Relaxed structures from a DFT study of Rh on Si's site in SiC (F-43m)

They can include metastable forms and reference structures, such as a clean host or a free molecule. Learned potentials proposed many of the starting structures, and made any amorphous part.

A periodic cell (C128RhSi127, net moment 1 μB), relaxed in r2SCAN:
256
Lattice="-8.7134 8.7134 8.7134 8.7134 -8.7134 8.7134 8.7134 8.7134 -8.7134" pbc="T T T"
Si 8.715 6.534 -6.533
C 7.619 9.801 -5.45
C 7.619 5.443 -5.443
Si 4.356 4.357 -4.357
Si 8.713 4.357 -4.357
Si 6.53 6.538 -4.356
Si 6.533 10.892 -4.357
C 3.27 3.267 -3.267
C 7.625 3.269 -3.269
C 11.976 3.27 -3.269
C 5.445 5.446 -3.267
C 9.802 5.448 -3.269
C 3.26 7.624 -3.262
C 7.624 7.626 -3.271
C 5.444 9.803 -3.267
C 3.267 11.981 -3.267
Si 4.371 2.183 -2.183
Si 8.713 2.179 -2.179
Si 13.062 2.18 -2.18
Si 2.18 4.356 -2.178
Si 6.538 4.36 -2.18
Si 10.889 4.359 -2.179
Si 4.355 6.536 -2.178
Si 8.713 6.538 -2.18
Si 2.175 8.714 -2.174
Si 6.534 8.714 -2.18
Si 4.357 10.892 -2.177
Si 2.182 13.07 -2.176
C 3.293 1.095 -1.095
C 7.625 1.09 -1.089
C 11.974 1.091 -1.091
C 16.23 1.141 -1.141
C 1.093 3.263 -1.087
C 5.453 3.273 -1.09
C 9.8 3.27 -1.09
C 14.14 3.282 -1.09
C 3.268 5.446 -1.089
C 7.626 5.45 -1.09
C 1.088 7.623 -1.087
C 5.446 7.625 -1.09
C 3.267 9.804 -1.088
C 7.625 9.8 -1.09
C 1.088 11.985 -1.088
Rh -0.001 0 0
Si 4.369 0 0
Si 8.713 0 0
Si 13.057 0 0
Si 2.213 2.189 -0.012
Si 6.538 2.181 0
Si 10.887 2.181 0
Si 15.213 2.189 0.012
Si -0.001 4.351 0
Si 4.367 4.365 -0.001
Si 8.713 4.36 0
Si 13.059 4.365 0.002
Si 2.178 6.533 0
Si 6.538 6.539 0
Si -0.001 8.713 0
Si 4.356 8.713 0
Si 2.178 10.894 0
Si -0.001 13.076 0
C 3.293 -1.095 1.095
C 7.625 -1.09 1.09
C 11.974 -1.091 1.091
C 16.229 -1.141 1.142
C 1.196 1.141 1.141
C 5.451 1.091 1.091
C 9.801 1.09 1.09
C 14.133 1.095 1.095
C 3.286 3.283 1.09
C 7.625 3.27 1.09
C 11.973 3.273 1.091
C 1.088 5.442 1.088
C 9.8 5.45 1.091
C 5.452 5.452 1.089
C -1.089 7.623 1.087
C 3.267 7.623 1.089
C 7.625 7.627 1.091
C 1.088 9.804 1.087
C 5.446 9.802 1.09
C -1.09 11.985 1.088
C 3.268 11.981 1.09
C 1.093 14.164 1.088
Si 4.371 -2.183 2.183
Si 8.713 -2.179 2.18
Si 13.062 -2.18 2.18
Si 2.213 -0.012 2.189
Si 6.538 0 2.181
Si 10.887 0 2.181
Si 15.213 0.012 2.189
Si -0.003 2.18 2.18
Si 4.363 2.18 2.18
Si 8.713 2.179 2.18
Si 13.055 2.183 2.183
Si 2.182 4.357 2.176
Si 6.537 4.359 2.18
Si 10.888 4.36 2.18
Si -0.001 6.533 2.176
Si 4.357 6.535 2.178
Si 8.712 6.538 2.181
Si -2.176 8.714 2.175
Si 2.175 8.713 2.175
Si 6.534 8.713 2.181
Si 0 10.894 2.176
Si 4.355 10.891 2.179
Si 2.18 13.071 2.179
C 3.27 -3.267 3.268
C 7.625 -3.269 3.269
C 11.976 -3.27 3.27
C 1.093 -1.087 3.263
C 5.453 -1.09 3.273
C 9.8 -1.09 3.27
C 14.139 -1.09 3.283
C 3.286 1.09 3.283
C 7.625 1.09 3.27
C 11.972 1.09 3.273
C 1.093 3.27 3.27
C 5.45 3.27 3.27
C 9.801 3.269 3.269
C 14.155 3.267 3.267
C -1.09 5.444 3.266
C 3.267 5.446 3.267
C 7.624 5.448 3.27
C -3.262 7.624 3.262
C 1.086 7.623 3.264
C 5.444 7.624 3.268
C -1.088 9.804 3.264
C 3.26 9.803 3.262
C 7.624 9.801 3.272
C -3.269 11.981 3.267
C 1.088 11.983 3.266
Si -4.346 8.715 4.348
Si 4.345 8.712 4.348
Si 4.356 -4.357 4.357
Si 8.713 -4.357 4.357
Si 2.18 -2.179 4.356
Si 6.538 -2.18 4.36
Si 10.889 -2.179 4.359
Si -0.001 0 4.351
Si 4.367 -0.002 4.366
Si 8.713 0 4.36
Si 13.059 0.002 4.366
Si 2.182 2.176 4.357
Si 6.537 2.179 4.359
Si 10.887 2.18 4.36
Si -4.357 4.357 4.357
Si -0.001 4.357 4.357
Si 4.356 4.356 4.356
Si 8.712 4.357 4.357
Si -2.177 6.534 4.355
Si 2.174 6.534 4.354
Si 6.533 6.535 4.358
Si -0.001 8.713 4.354
Si -2.175 10.893 4.354
Si 2.175 10.893 4.355
Si 6.53 10.889 4.356
C 7.619 -5.444 5.444
C 5.445 -3.267 5.447
C 9.802 -3.269 5.448
C 3.268 -1.089 5.446
C 7.626 -1.09 5.45
C 1.088 1.088 5.442
C 9.8 1.091 5.45
C -1.09 3.266 5.444
C 3.267 3.267 5.446
C 7.624 3.27 5.448
C -3.264 5.444 5.444
C 1.087 5.445 5.445
C 5.442 5.446 5.446
C 9.807 5.444 5.444
C -5.427 7.624 5.431
C -1.088 7.624 5.444
C 3.259 7.623 5.441
C -3.26 9.804 5.441
C 1.087 9.803 5.444
C 5.426 9.803 5.431
C 5.452 1.089 5.452
C 7.619 7.626 5.451
Si 8.715 -6.534 6.534
Si 6.53 -4.356 6.538
Si 4.355 -2.178 6.536
Si 8.713 -2.181 6.538
Si 2.178 0 6.533
Si 6.538 0 6.539
Si -0.001 2.176 6.533
Si 4.357 2.178 6.535
Si 8.712 2.181 6.538
Si -2.177 4.354 6.534
Si 2.174 4.353 6.534
Si 6.533 4.358 6.535
Si -4.35 6.533 6.533
Si -0.001 6.534 6.534
Si 4.342 6.53 6.53
Si 8.711 6.534 6.534
Si -6.5 8.726 6.525
Si -2.175 8.713 6.533
Si 2.174 8.713 6.533
Si 6.499 8.701 6.525
C 3.26 -3.262 7.624
C 7.624 -3.271 7.626
C 1.088 -1.087 7.623
C 5.446 -1.09 7.625
C 3.267 1.088 7.623
C 7.625 1.09 7.627
C -3.262 3.262 7.624
C 1.086 3.264 7.623
C 5.444 3.268 7.624
C -5.427 5.431 7.624
C -1.088 5.444 7.624
C 3.259 5.441 7.623
C 7.619 5.451 7.626
C -7.517 7.572 7.572
C -3.262 7.623 7.623
C 1.087 7.624 7.624
C 5.419 7.619 7.619
Si 2.175 -2.174 8.714
Si 6.534 -2.18 8.714
Si -0.001 0 8.714
Si 4.356 0 8.714
Si -2.176 2.174 8.714
Si 2.174 2.174 8.713
Si 6.534 2.18 8.713
Si -4.346 4.348 8.715
Si 4.345 4.348 8.712
Si -0.001 4.354 8.714
Si -6.5 6.524 8.726
Si -2.175 6.533 8.714
Si 2.174 6.533 8.714
Si 6.499 6.524 8.702
C 7.619 -5.451 9.801
C 5.444 -3.267 9.803
C 3.267 -1.088 9.804
C 1.088 1.087 9.804
C 5.446 1.09 9.802
C -1.088 3.264 9.804
C 3.26 3.262 9.803
C -3.26 5.441 9.804
C 1.087 5.444 9.803
C 5.426 5.431 9.804
Si 6.533 -4.357 10.892
Si 4.357 -2.178 10.892
Si 2.178 0 10.894
Si 0 2.176 10.894
Si 4.355 2.178 10.891
Si -2.175 4.353 10.893
Si 2.175 4.354 10.893
Si 6.53 4.356 10.89
C 3.267 -3.267 11.981
C 1.088 -1.088 11.985
C 3.268 1.09 11.981
C -3.269 3.267 11.981
C 1.088 3.266 11.983
Si 2.182 -2.176 13.07
Si -0.001 0 13.076
Si 2.18 2.179 13.071
C 1.093 1.087 14.164

A periodic cell (C128RhSi127, charge -1, net moment 2 μB), relaxed in r2SCAN:
256
Lattice="-8.7134 8.7134 8.7134 8.7134 -8.7134 8.7134 8.7134 8.7134 -8.7134" pbc="T T T"
C 7.572 7.519 -7.518
Si 8.718 6.512 -6.512
Si 6.547 8.709 -6.523
C 7.625 5.419 -5.418
C 11.977 5.445 -5.444
C 5.436 7.622 -5.432
C 9.802 7.618 -5.43
Si 4.355 4.355 -4.355
Si 6.535 6.529 -4.354
Si 10.89 6.534 -4.351
Si 4.354 8.712 -4.352
Si 8.712 4.343 -4.343
C 7.623 3.257 -3.256
C 11.98 3.268 -3.267
C 5.443 5.443 -3.263
C 9.803 5.441 -3.261
C 3.264 7.625 -3.263
C 7.622 7.622 -3.264
C 5.443 9.803 -3.263
C 3.268 11.977 -3.27
Si 4.345 2.175 -2.174
Si 8.712 2.172 -2.172
Si 13.074 2.18 -2.179
Si 6.531 4.352 -2.175
Si 10.892 4.355 -2.176
Si 4.356 6.535 -2.177
Si 8.712 6.533 -2.178
Si 2.176 8.713 -2.177
Si 6.535 8.713 -2.178
Si 4.355 10.891 -2.178
C 3.25 1.089 -1.088
C 7.621 1.086 -1.086
C 11.987 1.088 -1.087
C 5.44 3.265 -1.088
C 9.804 3.264 -1.086
C 3.268 5.45 -1.089
C 7.623 5.443 -1.088
C 5.446 7.625 -1.088
C 9.8 7.624 -1.088
C 3.265 9.802 -1.088
C 5.447 11.977 -1.087
C 3.276 14.146 -1.091
Rh -0.001 0 0.001
Si 4.338 0 0.001
Si 8.712 0 0.001
Si 13.086 0 0.001
Si 2.164 2.19 0.005
Si 6.527 2.175 0.001
Si 10.897 2.175 0.001
Si -0.001 4.358 0.001
Si 4.357 4.36 0.002
Si 8.712 4.353 0.001
Si 2.176 6.534 0.001
Si 6.535 6.536 0.001
Si 10.889 6.536 0
Si -0.001 8.713 0.001
Si 4.355 8.713 0.001
Si 2.176 10.892 0
Si -0.001 13.069 0.001
Si 4.357 13.066 -0.001
Si 2.164 15.237 -0.004
C 3.251 -1.089 1.089
C 7.621 -1.086 1.087
C 11.987 -1.088 1.088
C 5.437 1.088 1.088
C 9.804 1.086 1.087
C 14.174 1.089 1.089
C -1.091 3.283 1.096
C 3.275 3.281 1.092
C 7.621 3.264 1.087
C 11.984 3.266 1.089
C 1.088 5.448 1.092
C 5.447 5.449 1.088
C 9.802 5.443 1.089
C -1.089 7.625 1.09
C 3.265 7.625 1.089
C 7.624 7.624 1.089
C 1.087 9.802 1.09
C 5.446 9.802 1.089
C -1.091 11.978 1.092
C 3.268 11.977 1.09
C 1.089 14.144 1.096
C 1.139 1.194 1.195
Si 4.345 -2.175 2.175
Si 8.712 -2.173 2.173
Si 13.074 -2.179 2.18
Si 2.164 0.004 2.191
Si 6.527 0 2.176
Si 10.897 0 2.176
Si -0.007 2.201 2.201
Si 4.351 2.179 2.18
Si 8.712 2.172 2.173
Si 13.08 2.175 2.175
Si -2.179 4.362 2.18
Si 2.175 4.358 2.185
Si 6.532 4.355 2.177
Si 10.893 4.352 2.176
Si -0.001 6.535 2.181
Si 4.355 6.536 2.179
Si 8.713 6.533 2.179
Si -2.178 8.713 2.178
Si 2.176 8.714 2.178
Si 6.535 8.714 2.18
Si -0.002 10.892 2.181
Si 4.356 10.892 2.178
Si -2.178 13.068 2.185
Si 2.177 13.065 2.18
C 7.623 -3.257 3.257
C 11.98 -3.268 3.268
C 5.44 -1.089 3.266
C 9.804 -1.087 3.264
C -1.091 1.096 3.283
C 3.275 1.091 3.281
C 7.621 1.087 3.264
C 11.984 1.089 3.266
C -3.266 3.269 3.269
C 1.086 3.295 3.295
C 5.444 3.268 3.268
C 9.802 3.257 3.257
C 3.268 5.45 3.271
C 7.622 5.441 3.262
C 11.981 5.443 3.264
C -1.092 5.452 3.273
C 1.088 7.625 3.271
C 5.443 7.624 3.264
C 9.802 7.622 3.266
C -1.091 9.802 3.271
C 3.264 9.801 3.265
C -3.27 11.977 3.271
C 1.089 11.975 3.273
Si 8.712 -4.343 4.344
Si 8.712 4.343 4.344
Si 4.355 -4.355 4.356
Si 6.531 -2.176 4.353
Si 10.892 -2.176 4.356
Si -0.001 0 4.358
Si 4.357 0.001 4.361
Si 8.712 0 4.354
Si -2.179 2.179 4.362
Si 2.176 2.184 4.359
Si 6.532 2.176 4.356
Si 10.893 2.176 4.353
Si -4.357 4.355 4.356
Si -0.001 4.37 4.371
Si 4.356 4.358 4.358
Si -2.181 6.537 4.359
Si 2.18 6.537 4.362
Si 6.534 6.534 4.352
Si 10.889 6.529 4.355
Si -0.001 8.713 4.36
Si 4.354 8.715 4.354
Si -2.182 10.889 4.362
Si 2.179 10.89 4.359
C 7.625 -5.419 5.419
C 11.977 -5.445 5.445
C 5.443 -3.264 5.444
C 9.803 -3.262 5.441
C 7.623 -1.088 5.444
C 1.088 1.091 5.449
C 5.447 1.088 5.45
C 9.802 1.088 5.444
C 7.622 3.262 5.441
C -3.269 5.446 5.446
C 5.447 5.445 5.445
C 9.799 5.419 5.419
C 3.271 7.625 5.448
C 7.622 7.618 5.431
C -3.273 9.802 5.448
C 5.435 9.805 5.433
C 3.268 -1.09 5.45
C -1.092 3.272 5.452
C 3.268 3.27 5.45
C 1.088 5.457 5.457
C -1.093 7.627 5.45
C 1.09 9.8 5.45
Si 8.718 -6.513 6.513
Si 6.535 -4.355 6.53
Si 10.89 -4.352 6.535
Si 4.356 -2.178 6.536
Si 8.712 -2.179 6.534
Si 2.176 0 6.535
Si 6.535 0 6.536
Si -0.001 2.18 6.535
Si 4.355 2.178 6.536
Si 8.713 2.179 6.534
Si -2.181 4.358 6.538
Si 2.18 4.361 6.538
Si 6.534 4.352 6.535
Si 10.889 4.355 6.53
Si -4.363 6.534 6.534
Si -0.001 6.541 6.541
Si 4.366 6.539 6.539
Si 8.707 6.512 6.513
Si -2.186 8.713 6.539
Si 2.184 8.713 6.539
Si 6.547 8.718 6.524
C 7.571 -7.518 7.519
C 9.853 7.518 7.519
C 5.435 -5.432 7.623
C 9.802 -5.431 7.618
C 3.264 -3.264 7.626
C 7.623 -3.265 7.623
C 5.446 -1.089 7.626
C 9.8 -1.089 7.625
C -1.089 1.089 7.625
C 3.265 1.088 7.625
C 7.624 1.089 7.625
C 1.088 3.27 7.626
C 5.443 3.264 7.624
C 9.802 3.265 7.623
C -1.093 5.449 7.627
C 3.271 5.448 7.625
C 7.622 5.431 7.618
C -3.276 7.625 7.626
C 1.09 7.627 7.628
C 5.461 7.625 7.625
Si 6.547 -6.523 8.709
Si 4.354 -4.353 8.713
Si 6.535 -2.179 8.714
Si -0.001 0 8.714
Si 4.355 0 8.714
Si -2.178 2.178 8.714
Si 2.176 2.178 8.714
Si 6.535 2.179 8.714
Si -0.001 4.36 8.714
Si 4.354 4.353 8.715
Si -2.186 6.538 8.714
Si 2.184 6.538 8.714
Si 6.547 6.523 8.718
C 5.443 -3.264 9.804
C 3.265 -1.088 9.803
C 1.087 1.089 9.803
C 5.446 1.089 9.802
C -1.091 3.27 9.802
C 3.264 3.264 9.802
C -3.273 5.448 9.803
C 1.09 5.449 9.801
C 5.436 5.433 9.805
Si 4.355 -2.178 10.891
Si 2.176 0 10.893
Si -0.002 2.18 10.893
Si 4.356 2.178 10.892
Si -2.182 4.361 10.89
Si 2.179 4.358 10.89
C 5.447 -1.088 11.978
C -1.091 1.091 11.979
C 3.268 1.09 11.978
C -3.27 3.27 11.978
C 1.089 3.272 11.976
Si -0.001 0 13.069
Si 4.357 -0.001 13.067
Si -2.178 2.184 13.069
Si 2.177 2.179 13.066
C 3.276 -1.092 14.146
C 1.089 1.096 14.145
Si 2.164 -0.005 15.237
